Relaxed surfaces of ScTe (P63/mmc)

Miller indices refer to the conventional cell with roughly a = 4.1 Å, c = 13.6 Å. A slab's termination, or an adsorbate's site, needn't be the most stable one. Unless it was free, the lattice is the bulk crystal's, which may come from another functional.

A (10-10) slab with Te2 beyond the crystal's formula (Sc14Te16), relaxed in r2SCAN:
30
Lattice="4.1323 0 0 0 13.7354 0 0 0 29.2147" pbc="T T F"
Te 0 13.55 7.463
Te 2.066 3.497 8.646
Sc 2.066 12.151 8.898
Sc 0 1.644 9.644
Te 0 10.314 9.845
Sc 0 5.041 10.056
Te 2.066 6.913 10.841
Te 2.066 0.133 11.135
Sc 0 8.457 12.161
Sc 0 12.042 12.212
Te 0 3.373 12.31
Sc 2.066 5.247 13.35
Te 2.066 10.231 13.372
Sc 2.066 1.669 13.589
Te 0 0 14.607
Te 0 6.868 14.607
Sc 2.066 12.067 15.626
Te 2.066 3.505 15.842
Sc 2.066 8.488 15.865
Te 0 10.362 16.905
Sc 0 1.694 17.003
Sc 0 5.279 17.054
Te 2.066 13.603 18.08
Te 2.066 6.822 18.374
Sc 0 8.694 19.159
Te 0 3.421 19.37
Sc 0 12.092 19.57
Sc 2.066 1.584 20.317
Te 2.066 10.238 20.568
Te 0 0.185 21.751

A (10-10) slab with Te2 beyond the crystal's formula (Sc12Te14), relaxed in r2SCAN:
26
Lattice="4.1323 0 0 0 13.7354 0 0 0 25.636" pbc="T T F"
Te 0 6.978 7.381
Te 0 13.625 7.381
Te 2.066 3.434 8.55
Sc 2.066 8.335 8.766
Sc 2.066 12.268 8.766
Sc 0 1.686 9.659
Sc 0 5.182 9.659
Te 0 10.302 9.746
Te 2.066 0.113 11.085
Te 2.066 6.754 11.085
Sc 0 8.563 12.125
Sc 0 12.04 12.125
Te 0 3.434 12.22
Te 2.066 10.302 13.416
Sc 2.066 1.695 13.511
Sc 2.066 5.172 13.511
Te 0 6.981 14.551
Te 0 13.622 14.551
Te 2.066 3.434 15.89
Sc 2.066 8.554 15.977
Sc 2.066 12.05 15.977
Sc 0 1.468 16.87
Sc 0 5.4 16.87
Te 0 10.302 17.086
Te 2.066 0.11 18.255
Te 2.066 6.757 18.255
